Relaxed structures from a DFT study of one Bi atom on free-standing monolayer h-BN with a single N vacancy

They can include metastable forms and reference structures, such as a clean host or a free molecule. Learned potentials proposed many of the starting structures, and made any amorphous part.

A slab (B36BiN35), relaxed in r2SCAN+rVV10:
72
Lattice="14.9964 0 0 -7.4982 12.9873 0 0 0 14" pbc="T T F"
N 7.497 -0.001 5.728
B 6.248 0.722 5.75
B 8.746 0.722 5.741
N 6.247 2.164 5.716
N 8.747 2.164 5.708
B 7.497 2.886 5.687
N 4.997 4.329 5.717
N 7.497 4.329 5.671
N 9.997 4.329 5.712
B 6.247 5.051 5.689
B 8.747 5.051 5.688
B 11.246 5.052 5.749
N -3.75 6.494 5.735
N 3.747 6.494 5.73
N 6.247 6.495 5.713
N 8.747 6.495 5.715
B 4.997 7.215 5.745
N 5 0 5.838
N 9.994 0 5.82
B 4.998 2.886 5.769
B 9.996 2.886 5.76
N -2.502 4.332 5.832
N 2.499 4.332 5.836
B 3.748 5.051 5.751
N -1.25 6.491 5.787
N 1.247 6.491 5.784
B -2.5 7.216 5.766
B -0.001 7.215 5.781
B 2.498 7.215 5.759
B 7.497 7.215 5.765
B 9.997 7.215 5.752
N -4.998 8.656 5.836
N -2.503 8.661 5.789
N -0.001 8.658 5.765
N 2.5 8.661 5.777
N 4.996 8.656 5.824
B -1.252 9.38 5.782
B 1.249 9.38 5.774
B 3.75 9.382 5.849
N -1.254 10.823 5.786
N 1.251 10.823 5.776
B -0.002 11.544 5.758
B 2.501 11.545 5.847
N 3.753 2.168 5.91
N 11.241 2.168 5.895
B -1.25 5.048 5.86
B 1.247 5.048 5.861
N 7.497 8.652 5.901
B -3.752 9.383 5.864
N 3.756 10.828 5.946
B -2.504 11.545 5.863
B 3.762 0.724 5.984
B 11.232 0.724 5.966
B 2.507 2.898 5.983
B 12.487 2.898 5.973
N -0.001 4.32 5.961
B 6.242 9.367 5.971
B 8.752 9.367 5.978
N -3.758 10.827 5.965
B -0.001 2.893 6.204
B -4.995 11.541 6.207
B 4.992 11.541 6.19
N 2.536 0.011 6.279
N 12.458 0.01 6.26
N 1.276 2.192 6.277
N 13.717 2.192 6.269
N 6.237 10.786 6.263
N 8.756 10.785 6.273
B 1.429 0.826 6.715
B 13.563 0.825 6.704
B 7.495 11.335 6.707
Bi 7.49 12.986 8.329

A slab (B36BiN35), relaxed in r2SCAN+rVV10:
72
Lattice="14.9964 0 0 -7.4982 12.9873 0 0 0 14" pbc="T T F"
B 9.983 7.208 5.646
N -2.496 8.632 5.634
N 9.993 8.651 5.632
B -3.742 9.352 5.627
B -1.246 9.357 5.64
B 8.747 9.383 5.645
N -6.229 10.827 5.648
N -3.729 10.791 5.621
N -1.243 10.802 5.635
B -4.965 11.505 5.635
B -2.489 11.522 5.63
N -2.513 12.965 5.64
N 9.976 -0.001 5.745
B 1.172 0.537 5.7
B 3.728 0.691 5.655
B 6.23 0.707 5.652
B 8.725 0.718 5.7
N 1.162 2.031 5.735
N 3.708 2.129 5.668
N 6.216 2.152 5.661
N 8.715 2.162 5.709
B 2.432 2.804 5.695
B 4.96 2.867 5.667
B 7.464 2.881 5.679
N 2.46 4.269 5.699
N 4.968 4.313 5.674
N 7.467 4.327 5.674
N 9.966 4.329 5.709
B -1.266 5.021 5.739
B 1.224 5.01 5.708
B 3.714 5.022 5.684
B 6.218 5.048 5.67
B 11.222 5.042 5.702
B 8.718 5.052 5.676
N -1.256 6.466 5.684
N 1.241 6.463 5.681
N 3.737 6.481 5.681
N 6.23 6.499 5.668
N 8.725 6.498 5.654
N 11.232 6.483 5.658
B -2.505 7.19 5.657
B -0.005 7.189 5.673
B 2.49 7.201 5.677
B 4.989 7.23 5.677
B 7.478 7.228 5.657
N 0.003 8.636 5.655
N 2.504 8.651 5.674
N 5.014 8.692 5.688
N 7.491 8.681 5.655
B 1.252 9.367 5.668
B 3.754 9.392 5.697
B 6.268 9.449 5.683
N 1.253 10.812 5.676
N 3.762 10.838 5.749
N 6.303 10.936 5.725
B 0.001 11.531 5.655
B 2.499 11.543 5.729
B 7.602 11.674 5.694
N -5.01 12.938 5.655
N -0.016 12.976 5.658
B 9.96 2.888 5.761
N -0.024 4.28 5.762
N 12.47 4.318 5.753
B 11.209 0.728 5.89
N 11.203 2.17 5.877
B -0.048 2.829 5.875
B 12.454 2.885 5.895
B 5.007 11.584 5.865
N 12.45 0.017 6.092
N 13.691 2.166 6.099
B 13.577 0.797 6.547
Bi 14.892 0.034 8.379

A slab (B36BiN35), relaxed in r2SCAN+rVV10:
72
Lattice="14.9964 0 0 -7.4982 12.9873 0 0 0 14" pbc="T T F"
Bi 7.494 12.975 5.691
B 1.428 0.823 7.303
B 13.565 0.824 7.309
B 7.497 11.335 7.324
N 2.535 0.009 7.745
N 1.275 2.192 7.734
N 13.718 2.192 7.741
N 12.459 0.01 7.754
B -0.001 2.893 7.807
N 6.238 10.787 7.766
N 8.756 10.786 7.765
B -4.995 11.541 7.827
B 4.993 11.542 7.831
B 3.762 0.724 8.027
B 11.232 0.724 8.037
B 2.507 2.898 8.019
B 12.487 2.898 8.031
N 3.754 2.168 8.089
N 11.241 2.168 8.101
N -0.001 4.32 8.05
B 1.247 5.048 8.147
N 7.497 8.653 8.126
B 6.242 9.367 8.054
B 8.752 9.368 8.057
N -3.759 10.828 8.073
N 3.756 10.828 8.074
N 5 0.001 8.173
N 9.994 0.001 8.18
B 6.248 0.722 8.247
B 4.998 2.887 8.22
B 9.996 2.887 8.229
N -2.502 4.332 8.178
N 2.5 4.332 8.161
B -1.25 5.048 8.156
B 3.748 5.052 8.243
N -1.25 6.491 8.239
N 1.247 6.491 8.229
B -0.001 7.215 8.244
B 7.497 7.215 8.246
N -4.999 8.657 8.201
N 2.5 8.661 8.241
N 4.996 8.657 8.193
B -3.753 9.383 8.177
B 1.249 9.381 8.248
B 3.75 9.383 8.17
N -1.254 10.824 8.241
N 1.252 10.824 8.241
B -2.504 11.546 8.163
B 2.501 11.546 8.166
N 7.497 0 8.27
B 8.746 0.722 8.25
N 6.247 2.165 8.269
N 8.747 2.165 8.272
B 7.497 2.887 8.294
N 4.997 4.33 8.269
N 7.497 4.33 8.309
N 9.997 4.33 8.28
B 6.247 5.051 8.297
B 8.747 5.051 8.304
B 11.246 5.052 8.259
N -3.749 6.494 8.288
N 3.747 6.494 8.27
N 6.247 6.494 8.284
N 8.747 6.495 8.292
B -2.5 7.216 8.266
B 2.498 7.216 8.252
B 4.997 7.215 8.259
B 9.997 7.215 8.272
N -2.503 8.661 8.251
N -0.001 8.659 8.265
B -1.252 9.381 8.252
B -0.001 11.545 8.256

A slab (B36BiN35), relaxed in r2SCAN+rVV10:
72
Lattice="14.9964 0 0 -7.4982 12.9873 0 0 0 14" pbc="T T F"
Bi 7.478 12.896 5.615
B 7.48 11.363 7.436
N 6.239 10.775 7.887
N 8.722 10.775 7.883
N 7.48 8.618 8.095
B 6.235 9.344 8.085
B 8.726 9.344 8.081
B -5.073 11.532 8.117
B 5.037 11.532 8.121
B 7.48 7.183 8.217
N 4.987 8.641 8.232
N 9.974 8.64 8.224
B -3.784 9.381 8.245
N -3.804 10.827 8.229
N 3.769 10.827 8.236
B 1.05 0.747 8.305
B 3.643 0.704 8.314
B 6.205 0.706 8.326
B 8.755 0.706 8.327
B 11.317 0.704 8.316
B 13.911 0.747 8.305
N 3.697 2.147 8.347
N 6.218 2.147 8.339
N 8.742 2.147 8.338
N 11.263 2.147 8.346
B 4.962 2.863 8.346
B 7.48 2.861 8.336
B 9.998 2.863 8.344
N 4.971 4.308 8.345
N 7.48 4.304 8.325
N 9.989 4.308 8.341
B 6.227 5.025 8.318
B 8.734 5.024 8.315
B 11.234 5.042 8.346
N 3.731 6.486 8.335
N 6.229 6.467 8.276
N 8.732 6.467 8.272
N 11.23 6.486 8.327
B -2.524 7.224 8.33
B 2.488 7.224 8.337
B 4.984 7.198 8.285
B 9.977 7.198 8.277
N -2.527 8.667 8.303
N -0.018 8.672 8.337
N 2.492 8.667 8.31
B -1.275 9.389 8.319
B 1.239 9.389 8.323
B 3.748 9.381 8.253
N -1.282 10.831 8.316
N 1.246 10.831 8.32
B -2.548 11.543 8.291
B -0.018 11.544 8.323
B 2.513 11.543 8.296
N -5.16 12.979 8.268
N -2.572 12.984 8.309
N -0.018 12.984 8.325
N 2.536 12.984 8.312
N 5.124 12.979 8.271
N -1.237 2.18 8.356
N 1.201 2.18 8.357
B -0.018 2.936 8.374
B 2.462 2.884 8.359
B 12.499 2.884 8.356
N 2.473 4.329 8.371
N 12.487 4.329 8.366
N -0.018 4.363 8.385
B 3.727 5.042 8.352
B -1.271 5.071 8.372
B 1.235 5.071 8.375
N -1.271 6.511 8.359
N 1.235 6.511 8.363
B -0.018 7.231 8.354
